Relaxed structures from a DFT study of an O vacancy near the interface of Hf0.5Zr0.5O2/SiO2 on Si(001)

They can include metastable forms and reference structures, such as a clean host or a free molecule. Learned potentials proposed many of the starting structures, and made any amorphous part.

A periodic cell (H4Hf17O129Si122Zr16, charge +2), relaxed in r2SCAN:
288
Lattice="10.8885 0 0 0 10.8885 0 1.0861 -0.355 38.0228" pbc="T T T"
O 2.833 2.739 0.058
Si 9.54 9.326 0.224
Si 4.011 3.861 0.271
Si 7.201 7.105 0.297
Si 1.562 1.759 0.386
Si 2.023 7.061 0.361
Si 4.07 9.442 0.359
Si 7.512 1.846 0.596
Si 9.166 3.626 0.558
Si 0.252 8.159 1.522
Si 2.802 0.088 1.581
Si 5.655 2.81 1.644
Si 8.258 5.472 1.65
Si 5.644 8.259 1.641
Si 8.517 0.053 1.683
Si 3.042 5.484 1.705
Si 0.097 2.828 1.811
Si 9.747 6.824 2.936
Si 4.253 1.403 2.955
Si 1.531 9.56 2.975
Si 7.046 9.605 2.993
Si 1.559 4.195 3.051
Si 6.924 4.181 3.089
Si 4.378 6.851 3.068
Si 9.798 1.346 3.162
Si 5.632 0.055 4.343
Si 2.933 8.223 4.344
Si 8.4 8.201 4.334
Si 2.923 2.771 4.359
Si 8.348 2.767 4.385
Si 0.192 5.528 4.396
Si 0.262 -0.011 4.468
Si 5.656 5.517 4.5
Si 6.984 1.409 5.733
Si 9.733 4.126 5.749
Si 1.567 6.881 5.736
Si 4.295 9.573 5.737
Si 1.611 1.404 5.775
Si 4.257 4.123 5.768
Si 7.065 6.875 5.785
Si 9.734 9.536 5.763
Si 2.962 0.048 7.141
Si 8.361 0.039 7.081
Si 0.214 2.762 7.113
Si 5.641 2.766 7.109
Si 2.907 5.506 7.102
Si 8.398 5.484 7.145
Si 0.212 8.196 7.132
Si 5.667 8.225 7.121
Si 4.324 1.412 8.507
Si 9.719 1.392 8.458
Si 1.567 4.148 8.474
Si 7.005 4.113 8.48
Si 4.295 6.839 8.471
Si 9.755 6.842 8.518
Si 1.577 9.559 8.481
Si 7.034 9.585 8.486
Si 11.061 0.009 9.815
Si 8.354 2.738 9.842
Si 2.961 2.815 9.825
Si 5.651 5.475 9.847
Si 2.956 8.208 9.845
Si 5.701 0.057 9.861
Si 11.106 5.475 9.875
Si 8.376 8.21 9.864
Si 1.567 1.408 11.067
Si 9.694 4.112 11.192
Si 1.594 6.848 11.216
Si 6.997 6.842 11.214
Si 4.361 9.561 11.192
Si 7.037 1.388 11.284
Si 4.325 4.133 11.268
Si 9.716 9.566 11.262
Si 2.971 0.11 12.399
Si 11.071 2.683 12.438
Si 2.974 5.54 12.608
Si 8.345 5.484 12.578
Si 5.691 8.205 12.632
Si 11.118 8.201 12.58
Si 8.341 -0.01 12.698
Si 5.688 2.757 12.659
Si 1.542 4.064 13.723
Si 1.679 9.631 13.755
Si 4.29 1.334 13.927
Si 9.798 1.349 13.942
Si 9.743 6.837 13.937
Si 7.027 4.138 14.047
Si 4.268 6.937 14.059
Si 7.016 9.507 14.159
Si 2.642 2.536 15.075
Si 10.946 5.204 15.083
Si 0.575 0.209 15.18
Si 8.744 2.986 15.219
Si 3.295 8.796 15.227
Si 5.106 10.426 15.242
Si 5.867 5.787 15.332
Si 8.255 7.87 15.47
O 1.583 1.417 15.633
O 9.857 4.108 15.716
O 7.074 6.791 15.787
H 0.845 5.837 16.166
O 3.093 3.336 16.425
H 5.377 -0.023 16.643
O 8.211 2.207 16.566
O 11.222 10.279 16.593
O 2.511 8.675 16.703
O 5.148 5.433 16.761
O 8.927 8.116 16.97
Si 1.308 9.383 17.548
O 6.502 3.565 17.946
Si 2.621 3.397 17.966
O 10.056 5.939 18.025
Si 7.889 2.739 18.054
O 1.095 3.992 18.09
Si 5.336 4.664 18.153
Si 9.811 7.532 18.202
O 11.245 8.275 18.254
O 2.697 1.922 18.61
O 9.249 3.501 18.563
Si 10.534 4.516 18.645
O 3.849 4.224 18.667
O 1.992 10.27 18.729
O 7.494 1.553 19.065
O 5.961 5.572 19.356
Si 2.088 0.773 19.542
O 9.037 7.76 19.657
O 0.582 1.28 19.931
O 6.672 10.121 20.064
O 10.783 4.763 20.233
Si 7.544 0.592 20.344
O 9.133 0.271 20.559
O 2.946 0.607 20.914
Si 6.401 5.197 20.862
Si 10.427 1.036 21.107
O 7.864 4.592 21.186
Si 9.239 8.012 21.242
Hf 6.03 8.796 21.34
O 5.325 4.147 21.523
O 6.364 6.669 21.577
O 10.41 8.982 21.616
O 3.301 5.758 21.746
O 7.075 1.237 21.751
Zr 9.799 4.502 21.842
O 10.081 2.42 21.971
O 4.18 8.246 22.022
O 9.393 6.621 22.13
O 7.89 8.573 22.075
O 1.582 7.679 22.235
O 2.867 3.154 22.252
Si 3.928 4.36 22.268
O 11.114 0.297 22.392
Si 3.05 7.174 22.459
O 5.511 10.215 22.692
Hf 3.136 1.052 22.814
O 11.349 4.844 23.248
Zr 0.71 9.217 23.178
Zr 7.632 6.629 23.366
O 2.612 9.98 23.37
Hf 6.606 0.825 23.633
O 4.901 1.892 23.662
O 1.616 1.83 23.839
O 3.88 4.584 23.936
O 6.514 5.011 23.915
Hf 10.456 1.547 23.981
O 8.904 4.861 24.023
O 8.434 1.949 24.081
O 3.359 7.167 24.144
O 5.917 7.589 24.162
Zr 4.468 9.176 24.202
Hf 1.883 3.828 24.254
O 11.49 7.785 24.771
O 10.612 10.614 24.803
Zr 10.438 5.981 24.888
O 8.739 7.428 24.899
Zr 7.559 3.587 25.079
Hf 5.074 5.919 25.061
O 6.23 10.12 25.081
O 3.718 0.328 25.213
O 10.98 3.093 25.321
O 6.591 1.667 25.635
O 1.391 5.438 25.634
Zr 4.56 2.158 25.844
O 2.719 3.006 26.006
O 5.65 4.024 25.998
Hf 2.183 7.297 26.084
O 3.727 8.739 26.13
O 6.682 6.31 26.509
O 3.82 6.008 26.627
O 8.6 9.708 26.669
O 9.673 5.982 26.801
Hf 10.517 10.445 26.836
O 1.451 0.761 26.94
Hf 8.303 7.58 26.884
O 8.027 3.755 27.027
O 1.255 9.089 26.976
Zr 3.026 10.429 27.02
Zr 6.761 10.573 26.968
O 9.93 1.473 27.119
Hf 0.908 2.696 27.192
O 4.775 0.77 27.482
Zr 6.464 4.798 27.918
O 1.924 6.848 28.123
O 6.619 8.743 28.057
O 7.331 1.16 28.222
O 10.378 3.946 28.342
O 9.905 7.873 28.263
O 4.867 3.594 28.397
O 2.184 3.699 28.433
Hf 8.915 2.501 28.492
Zr 3.291 5.361 28.541
O 7.835 6.346 28.923
O 10.603 10.287 28.928
Hf 9.866 5.852 28.966
Zr 0.844 8.46 29.04
O 2.925 9.662 29.004
O 5.187 6.206 29.075
Zr 5.633 1.84 29.317
O 11.698 1.807 29.402
O 7.28 3.418 29.53
Hf 6.217 7.69 29.696
O 3.689 1.456 29.935
O 5.691 -0.108 30.006
O 11.172 6.818 30.213
Hf 2.271 2.827 30.285
O 9.238 1.831 30.407
O 2.973 4.965 30.488
Hf 3.901 10.336 30.567
Zr 10.848 0.399 30.664
O 9.401 4.709 30.845
O 0.915 9.32 30.936
O 4.804 8.449 31.003
O 5.737 2.631 31.347
Zr 7.879 2.979 31.532
O 0.922 3.672 31.62
O 1.825 0.906 31.681
O 7.02 7.137 31.712
Si 10.47 4.483 32.015
O 3.326 3.243 32.247
O 2.459 7.114 32.214
O 9.425 7.805 32.182
Hf 11.382 7.857 32.21
O 9.713 -0.139 32.305
Zr 2.366 5.049 32.49
O 7.549 1.318 32.574
Si 4.736 2.562 32.627
O 7.224 4.576 32.587
O 3.148 9.812 32.627
O 11.19 5.748 32.738
Si 6.552 5.942 32.827
Si 8.011 7.984 32.768
O 4.234 1.023 32.883
O 7.452 9.461 32.932
Si 2.679 0.459 32.999
O 5.007 6.192 33.005
Hf 3.971 7.981 32.999
Si 8.326 0.015 33.1
O 9.719 3.465 33.087
O 5.339 3.286 33.939
O 11.512 8.823 33.946
O 7.579 6.782 33.991
O 1.905 0.756 34.355
O 2.597 5.251 34.428
O 8.332 0.138 34.713
Si 9.929 3.469 34.759
O 3.476 7.663 34.865
O 11.457 2.904 35.08
O 9.573 5.045 35.091
O 9.518 7.734 35.154
O 8.681 2.638 35.319
O 3.424 2.53 35.387
Si 8.706 6.376 35.378
Si 11.051 8.309 35.404
Si 1.902 1.938 35.495
Si 5.048 2.789 35.478
Si 2.559 6.459 35.51
O 6.159 1.569 35.592
Si 7.778 1.316 35.682
O 1.043 7 35.733
O 5.418 3.83 36.67
O 7.864 6.283 36.731
O 11.059 9.33 36.664
O 1.799 1.278 36.96
O 2.941 5.885 36.961
O 8.155 0.866 37.157
H 10.679 3.632 37.203
H 5.775 9.656 37.15
O 4.093 7.925 37.906
O 9.452 7.85 37.997

A periodic cell (H4Hf17O129Si122Zr16, charge +1, net moment 1 μB), relaxed in r2SCAN:
288
Lattice="10.8885 0 0 0 10.8885 0 1.0861 -0.355 38.0228" pbc="T T T"
O 2.844 2.775 0.128
O 8.3 8.17 0.114
Si 9.413 9.349 0.183
Si 4.014 3.907 0.286
Si 1.587 1.78 0.439
Si 1.94 7.133 0.37
Si 4.071 9.433 0.392
Si 7.183 7.048 0.476
Si 9.18 3.653 0.637
Si 7.496 1.908 0.667
Si 0.204 8.256 1.518
Si 2.82 0.102 1.615
Si 8.472 0.079 1.707
Si 5.641 2.872 1.7
Si 2.991 5.532 1.687
Si 5.609 8.258 1.723
Si 8.286 5.465 1.788
Si 0.102 2.826 1.866
Si 4.252 1.434 2.988
Si 9.759 6.882 2.981
Si 1.507 9.603 2.998
Si 7.019 9.627 3.036
Si 1.554 4.224 3.071
Si 4.318 6.859 3.107
Si 9.78 1.347 3.193
Si 6.911 4.193 3.176
Si 5.618 0.083 4.381
Si 2.912 2.799 4.383
Si 8.335 2.766 4.432
Si 0.196 5.562 4.422
Si 2.892 8.245 4.372
Si 8.383 8.231 4.372
Si 0.246 0.012 4.505
Si 5.62 5.543 4.541
Si 1.595 1.434 5.798
Si 6.971 1.42 5.779
Si 4.239 4.137 5.805
Si 9.722 4.153 5.764
Si 1.554 6.902 5.777
Si 7.04 6.901 5.811
Si 4.269 9.595 5.756
Si 9.722 9.556 5.798
Si 8.349 0.053 7.116
Si 5.626 2.782 7.139
Si 11.087 2.789 7.133
Si 2.893 5.525 7.134
Si 5.644 8.25 7.142
Si 2.941 0.07 7.16
Si 8.378 5.503 7.159
Si 11.081 8.212 7.163
Si 4.307 1.426 8.526
Si 9.705 1.414 8.479
Si 6.99 4.131 8.5
Si 1.551 4.167 8.496
Si 4.282 6.857 8.494
Si 9.734 6.855 8.537
Si 1.56 9.577 8.501
Si 7.016 9.599 8.508
Si 11.045 0.026 9.831
Si 2.945 2.83 9.837
Si 5.684 0.071 9.877
Si 8.336 2.754 9.858
Si 5.638 5.492 9.864
Si 11.086 5.489 9.89
Si 2.939 8.224 9.861
Si 8.356 8.222 9.879
Si 1.554 1.423 11.075
Si 9.676 4.126 11.203
Si 1.575 6.862 11.225
Si 6.984 6.856 11.229
Si 4.349 9.572 11.204
Si 7.02 1.401 11.295
Si 4.31 4.144 11.277
Si 9.696 9.579 11.271
Si 2.96 0.124 12.4
Si 11.052 2.693 12.438
Si 2.955 5.549 12.61
Si 8.333 5.499 12.588
Si 5.677 8.215 12.643
Si 11.098 8.213 12.586
Si 8.321 -0.001 12.707
Si 5.67 2.767 12.666
Si 1.522 4.072 13.718
Si 1.668 9.642 13.745
Si 4.274 1.339 13.933
Si 9.784 1.356 13.937
Si 9.729 6.85 13.948
Si 7.014 4.148 14.042
Si 4.255 6.937 14.056
Si 6.999 9.516 14.172
Si 2.621 2.544 15.065
Si 10.934 5.212 15.085
Si 0.56 0.212 15.171
Si 8.728 2.993 15.207
Si 3.276 8.79 15.212
Si 5.851 5.784 15.331
Si 5.083 10.429 15.25
Si 8.237 7.876 15.482
O 1.564 1.423 15.625
O 9.842 4.113 15.698
O 7.05 6.799 15.779
H 0.841 5.84 16.163
O 3.074 3.366 16.395
O 8.179 2.208 16.535
O 11.197 10.259 16.563
H 5.347 -0.022 16.652
O 5.138 5.408 16.748
O 2.474 8.635 16.667
O 8.9 8.112 16.979
Si 1.282 9.357 17.52
Si 2.601 3.397 17.941
Si 7.874 2.716 18.04
O 6.478 3.535 17.95
O 10.033 5.921 17.992
O 1.075 3.984 18.058
Si 5.321 4.646 18.149
Si 9.789 7.51 18.206
O 11.224 8.255 18.232
O 2.685 1.901 18.527
O 9.238 3.48 18.523
Si 10.516 4.503 18.633
O 3.829 4.213 18.651
O 1.99 10.252 18.667
O 7.502 1.496 19.01
O 5.945 5.572 19.329
Si 2.095 0.756 19.479
O 9.03 7.725 19.657
O 0.599 1.261 19.885
O 6.704 10.061 20.004
O 10.771 4.752 20.207
Si 7.576 0.528 20.288
O 9.171 0.212 20.469
O 2.988 0.574 20.813
Si 6.415 5.171 20.828
Si 10.44 0.993 21.059
O 7.871 4.533 21.086
Si 9.245 7.97 21.249
Hf 6.053 8.758 21.311
O 5.349 4.111 21.479
O 6.403 6.63 21.554
O 10.427 8.928 21.602
O 7.133 1.185 21.691
O 3.325 5.712 21.723
Zr 9.773 4.439 21.817
O 10.08 2.372 21.91
O 4.203 8.198 21.956
O 9.389 6.571 22.118
O 7.904 8.548 22.07
O 2.889 3.116 22.166
Si 3.953 4.313 22.233
O 1.607 7.64 22.202
O 11.133 0.256 22.337
Si 3.077 7.135 22.425
O 5.517 10.188 22.624
Hf 3.168 1.012 22.715
Zr 0.753 9.196 23.148
O 11.344 4.769 23.165
O 2.656 9.956 23.3
Zr 7.633 6.592 23.381
Hf 6.647 0.791 23.579
O 4.906 1.83 23.56
O 1.666 1.778 23.767
O 3.913 4.502 23.905
O 6.516 4.954 23.918
Hf 10.494 1.507 23.953
O 8.91 4.817 23.97
O 8.481 1.911 24.051
O 3.387 7.131 24.097
O 5.924 7.545 24.128
Hf 1.886 3.792 24.191
Zr 4.502 9.142 24.166
O 11.515 7.808 24.742
Zr 10.465 5.981 24.779
O 10.723 10.596 24.783
O 8.759 7.398 24.863
O 6.316 10.087 24.97
Zr 7.576 3.554 25.093
Hf 5.083 5.875 25.062
O 3.815 0.217 25.182
O 11.031 3.017 25.282
O 6.597 1.668 25.53
O 1.424 5.425 25.488
Zr 4.567 2.211 25.706
O 2.719 2.985 25.938
O 5.63 3.991 26.053
Hf 2.193 7.258 26.051
O 3.794 8.645 26.097
O 6.714 6.287 26.45
O 3.773 5.944 26.564
O 8.693 9.685 26.594
O 9.824 5.925 26.68
Hf 10.594 10.383 26.818
Hf 8.375 7.549 26.891
Zr 6.806 10.531 26.876
O 1.569 0.718 27.017
O 8.024 3.723 27.013
O 1.388 9.083 26.977
Zr 3.198 10.417 26.974
O 9.999 1.4 27.111
Hf 0.982 2.639 27.173
O 4.713 1.065 27.43
O 6.833 8.701 27.937
Zr 6.546 4.93 28.003
O 1.875 6.76 28.073
O 10.044 7.847 28.124
O 7.309 1.103 28.214
O 10.443 3.84 28.265
Hf 8.913 2.44 28.438
O 2.279 3.654 28.39
Zr 3.379 5.371 28.544
O 4.93 3.768 28.648
O 8.099 6.103 28.702
Hf 10.03 5.772 28.811
O 5.118 6.51 28.895
O 10.687 10.249 28.923
Zr 0.91 8.433 29.001
O 3.198 9.383 28.999
Hf 5.241 8.52 29.104
Zr 5.632 1.852 29.253
O 0.91 1.811 29.469
O 7.332 3.376 29.5
O 5.465 10.586 29.8
O 3.714 1.457 29.97
O 11.147 6.873 30.199
O 9.265 1.772 30.34
Hf 2.345 2.911 30.29
O 2.807 5.061 30.448
Zr 10.913 0.429 30.638
Hf 3.653 10.396 30.713
O 9.604 4.562 30.824
O 1.09 9.31 30.907
O 4.684 8.579 31.124
O 5.877 2.41 31.351
Zr 7.958 3.104 31.485
O 1.988 0.816 31.712
O 1.078 3.568 31.816
O 3.548 3.333 32.12
Si 10.616 4.429 32.059
O 7.079 4.821 32.128
O 9.269 7.605 32.14
Hf 11.295 7.772 32.087
O 2.463 7.187 32.298
O 10.011 0.108 32.418
Zr 2.562 5.114 32.55
Si 4.854 2.538 32.6
O 7.815 1.518 32.715
O 11.303 5.754 32.681
O 3.184 9.805 32.851
O 4.261 1.066 32.999
O 4.761 5.941 33.011
Hf 4.09 7.945 33.041
Si 2.729 0.452 33.128
O 6.747 7.41 33.094
O 7.846 9.656 33.075
Si 8.618 0.217 33.206
O 9.766 3.591 33.209
Si 6.385 5.769 33.19
Si 8.222 8.114 33.203
O 11.042 8.814 33.835
O 5.43 3.309 33.92
O 1.896 0.805 34.429
O 2.416 5.231 34.52
O 7.132 5.505 34.63
O 8.61 0.31 34.832
O 8.946 7.559 34.828
Si 10.009 3.54 34.866
O 3.333 7.661 34.886
O 11.512 2.938 35.199
O 9.721 5.083 35.331
Si 10.685 8.257 35.27
O 3.494 2.548 35.412
Si 5.124 2.815 35.465
O 8.732 2.777 35.479
Si 8.399 6.008 35.485
Si 2.337 6.518 35.492
O 6.244 1.612 35.59
Si 1.955 1.987 35.554
O 11.66 7.037 35.614
Si 7.872 1.416 35.744
O 10.63 9.258 36.542
O 5.439 3.841 36.693
O 1.856 1.297 37.011
O 2.658 6.021 36.996
O 7.875 6.16 36.983
O 8.124 0.936 37.242
H 5.801 9.652 37.2
H 10.718 3.694 37.31
O 4.084 7.934 37.92

A periodic cell (H4Hf17O129Si122Zr16, charge +1, net moment 1 μB), relaxed in r2SCAN:
288
Lattice="10.8885 0 0 0 10.8885 0 1.0861 -0.355 38.0228" pbc="T T T"
O 2.827 2.73 0.101
Si 9.536 9.323 0.217
Si 4.005 3.854 0.286
Si 2.022 7.052 0.338
Si 7.197 7.092 0.278
Si 1.553 1.747 0.393
Si 4.07 9.44 0.364
Si 7.508 1.838 0.574
Si 9.167 3.617 0.557
Si 0.25 8.15 1.509
Si 2.799 0.079 1.589
Si 5.656 2.799 1.645
Si 8.253 5.462 1.645
Si 5.642 8.246 1.636
Si 8.509 0.049 1.675
Si 3.03 5.481 1.705
Si 0.089 2.816 1.82
Si 9.745 6.816 2.928
Si 4.252 1.395 2.957
Si 1.526 9.547 2.974
Si 7.042 9.597 2.987
Si 1.552 4.188 3.052
Si 6.923 4.171 3.088
Si 4.37 6.845 3.066
Si 9.787 1.335 3.164
Si 5.63 0.044 4.343
Si 2.928 8.215 4.346
Si 8.397 8.193 4.329
Si 2.921 2.765 4.358
Si 8.343 2.759 4.389
Si 0.186 5.521 4.395
Si 0.255 -0.022 4.465
Si 5.651 5.509 4.496
Si 6.979 1.4 5.736
Si 1.562 6.872 5.737
Si 4.292 9.565 5.739
Si 1.606 1.395 5.772
Si 4.254 4.115 5.769
Si 9.729 4.119 5.751
Si 7.061 6.866 5.781
Si 9.73 9.526 5.764
Si 2.957 0.041 7.141
Si 8.357 0.03 7.083
Si 0.211 2.753 7.113
Si 5.637 2.757 7.112
Si 2.903 5.498 7.105
Si 8.393 5.477 7.146
Si 0.208 8.188 7.134
Si 5.665 8.216 7.121
Si 4.319 1.405 8.509
Si 9.716 1.383 8.46
Si 1.564 4.138 8.477
Si 7.002 4.105 8.483
Si 4.292 6.831 8.473
Si 9.751 6.833 8.521
Si 1.574 9.551 8.483
Si 7.03 9.575 8.489
Si 11.059 0.002 9.818
Si 8.352 2.729 9.844
Si 2.958 2.806 9.83
Si 5.647 5.467 9.85
Si 2.953 8.2 9.848
Si 5.697 0.049 9.864
Si 11.102 5.465 9.879
Si 8.373 8.201 9.869
Si 1.564 1.4 11.073
Si 9.691 4.102 11.199
Si 1.592 6.84 11.218
Si 6.994 6.832 11.22
Si 4.358 9.554 11.197
Si 7.034 1.381 11.287
Si 4.323 4.126 11.273
Si 9.714 9.557 11.265
Si 2.967 0.101 12.406
Si 11.07 2.674 12.447
Si 2.972 5.535 12.614
Si 8.34 5.472 12.586
Si 5.688 8.197 12.636
Si 11.117 8.192 12.584
Si 8.34 -0.017 12.701
Si 5.686 2.751 12.664
Si 1.543 4.057 13.731
Si 1.676 9.622 13.764
Si 4.287 1.327 13.931
Si 9.795 1.339 13.949
Si 9.741 6.827 13.938
Si 7.022 4.129 14.06
Si 4.265 6.933 14.065
Si 7.016 9.498 14.162
Si 2.644 2.531 15.087
Si 10.943 5.196 15.088
Si 0.571 0.2 15.191
Si 8.74 2.972 15.232
Si 3.294 8.794 15.239
Si 5.108 10.421 15.245
Si 5.861 5.783 15.343
Si 8.259 7.862 15.475
O 1.581 1.41 15.628
O 9.853 4.099 15.709
O 7.074 6.786 15.784
H 0.843 5.832 16.168
O 3.092 3.32 16.439
H 5.381 -0.027 16.644
O 8.218 2.189 16.576
O 11.227 10.278 16.604
O 2.517 8.685 16.715
O 5.135 5.441 16.766
O 8.938 8.11 16.963
Si 1.313 9.389 17.571
O 6.503 3.57 17.905
Si 2.62 3.387 17.985
O 10.062 5.936 18.023
Si 7.885 2.739 18.064
O 1.095 3.987 18.09
Si 5.339 4.663 18.158
Si 9.814 7.529 18.21
O 11.251 8.27 18.253
O 2.697 1.916 18.631
O 9.248 3.503 18.554
O 3.853 4.22 18.669
Si 10.536 4.515 18.661
O 1.995 10.275 18.748
O 7.465 1.571 19.081
O 5.976 5.563 19.351
Si 2.096 0.772 19.585
O 9.032 7.77 19.647
O 0.589 1.278 19.957
O 6.663 10.129 20.068
O 10.789 4.763 20.239
Si 7.536 0.6 20.359
O 9.132 0.289 20.531
O 2.955 0.604 20.947
Si 6.418 5.21 20.867
Si 10.416 1.044 21.123
O 7.877 4.589 21.168
Si 9.246 8.029 21.236
Hf 6.031 8.818 21.37
O 5.335 4.167 21.523
O 6.393 6.693 21.554
O 10.437 8.981 21.58
O 3.307 5.762 21.739
O 7.084 1.232 21.77
Zr 9.805 4.51 21.864
O 10.08 2.432 21.976
O 4.177 8.252 21.993
O 9.391 6.633 22.111
O 7.908 8.605 22.077
O 1.585 7.677 22.235
O 2.892 3.152 22.261
Si 3.939 4.371 22.277
O 11.068 0.289 22.41
Si 3.056 7.179 22.454
O 5.47 10.254 22.696
Hf 3.177 1.055 22.862
O 11.362 4.848 23.247
Zr 0.709 9.213 23.183
Zr 7.65 6.66 23.374
O 2.6 9.976 23.375
Hf 6.605 0.827 23.666
O 4.931 1.934 23.686
O 1.621 1.824 23.83
O 3.881 4.609 23.936
O 6.521 5.046 23.885
Hf 10.46 1.542 24.006
O 8.913 4.873 24.004
O 8.438 1.944 24.082
O 3.373 7.182 24.136
O 5.925 7.62 24.127
Zr 4.464 9.191 24.214
Hf 1.894 3.826 24.26
O 11.501 7.778 24.77
O 10.623 10.606 24.811
Zr 10.446 5.978 24.906
O 8.761 7.441 24.897
Zr 7.551 3.594 25.047
Hf 5.088 5.941 25.052
O 6.238 10.122 25.083
O 3.732 0.345 25.182
O 10.996 3.101 25.32
O 1.405 5.439 25.636
O 6.599 1.666 25.654
Zr 4.582 2.179 25.909
O 2.727 3.01 26.008
O 5.656 4.033 25.955
Hf 2.195 7.292 26.095
O 3.738 8.741 26.128
O 6.698 6.321 26.475
O 3.833 6.011 26.617
O 8.604 9.715 26.673
O 9.681 5.986 26.802
Hf 10.519 10.441 26.848
O 1.464 0.759 26.926
Hf 8.309 7.594 26.895
O 8.053 3.765 26.958
O 1.265 9.084 26.971
Zr 3.035 10.434 27.012
Zr 6.753 10.585 26.994
O 9.951 1.478 27.107
Hf 0.917 2.694 27.207
O 4.776 0.743 27.479
Zr 6.471 4.791 27.898
O 6.624 8.73 28.033
O 1.948 6.84 28.128
O 7.367 1.159 28.21
O 4.853 3.588 28.337
O 10.39 3.951 28.333
O 9.933 7.877 28.255
Hf 8.902 2.515 28.456
O 2.186 3.692 28.452
Zr 3.323 5.334 28.538
O 7.85 6.394 28.896
O 10.616 10.284 28.924
Hf 9.871 5.852 28.971
Zr 0.866 8.461 29.037
O 2.937 9.645 28.983
O 5.205 6.201 29.062
O 0.844 1.782 29.385
Zr 5.687 1.87 29.392
O 7.297 3.545 29.44
Hf 6.238 7.684 29.679
O 5.722 -0.162 29.96
O 3.709 1.432 30.004
O 11.184 6.827 30.218
Hf 2.278 2.802 30.301
O 9.265 1.845 30.362
O 3.036 4.945 30.5
Hf 3.944 10.315 30.531
Zr 10.826 0.414 30.659
O 9.37 4.749 30.827
O 0.918 9.333 30.934
O 4.817 8.418 31.007
O 5.625 2.78 31.358
Zr 7.79 2.914 31.439
O 11.778 3.734 31.53
O 1.764 0.949 31.727
O 7.037 7.098 31.694
Si 10.429 4.495 31.994
O 2.452 7.136 32.201
O 9.418 7.845 32.177
Hf 11.371 7.87 32.195
O 9.653 -0.142 32.277
O 3.222 3.24 32.33
Zr 2.318 5.074 32.452
O 7.448 1.275 32.551
O 7.232 4.536 32.594
O 3.176 9.842 32.599
Si 4.677 2.624 32.655
O 11.153 5.762 32.732
Si 6.561 5.902 32.81
Si 7.995 7.966 32.753
O 4.228 1.071 32.921
O 7.406 9.429 32.943
Si 2.682 0.48 32.991
O 5.029 6.215 33.022
Hf 3.98 7.989 32.976
Si 8.262 0.002 33.07
O 9.765 3.454 33.09
O 11.514 8.825 33.948
O 5.295 3.343 33.968
O 7.601 6.757 33.981
O 1.93 0.734 34.379
O 2.573 5.27 34.403
O 8.303 0.137 34.69
Si 9.945 3.462 34.74
O 3.478 7.679 34.856
O 11.464 2.887 35.11
O 9.588 5.033 35.107
O 9.525 7.724 35.171
O 8.701 2.632 35.322
O 3.419 2.53 35.44
Si 8.711 6.362 35.355
Si 11.053 8.31 35.399
Si 1.905 1.921 35.504
Si 5.039 2.807 35.488
Si 2.563 6.47 35.484
O 6.16 1.599 35.592
Si 7.777 1.323 35.657
O 1.057 7.019 35.763
O 5.408 3.833 36.7
O 7.87 6.277 36.721
O 11.045 9.334 36.667
O 2.959 5.886 36.939
O 1.796 1.259 36.977
O 8.146 0.863 37.141
H 10.707 3.633 37.218
H 5.777 9.663 37.162
O 4.093 7.925 37.914
O 9.444 7.848 38.017
